Relaxed structures from a DFT study of gaseous F3NO; name: trifluoramine oxide

They can include metastable forms and fragments. An ion may have rearranged or come apart. Learned potentials proposed many of the starting structures.

The neutral form of NOF3 (3 F, 1 N and 1 O atoms, singlet), relaxed in ωB97X-D3(BJ):
5
pbc="F F F"
N 0.115 -0.085 -0.063
O 0.964 -0.714 -0.532
F 0.357 1.298 0.111
F -0.313 -0.446 1.236
F -1.121 -0.054 -0.752

The cation of NOF3 (3 F, 1 N and 1 O atoms, charge +1, doublet), relaxed in ωB97X-D3(BJ):
5
pbc="F F F"
N 0.53 0.165 -0.054
O 1.031 -0.771 -0.428
F 0.011 1.091 -0.799
F 0.391 0.499 1.191
F -1.962 -0.983 0.091

The anion of NOF3 (3 F, 1 N and 1 O atoms, charge -1, doublet), relaxed in ωB97X-D3(BJ):
5
pbc="F F F"
N 0.118 -0.067 0.034
O 1.064 -0.608 0.316
F 0.485 1.281 -1.035
F -0.681 0.546 1.461
F -0.986 -1.153 -0.776
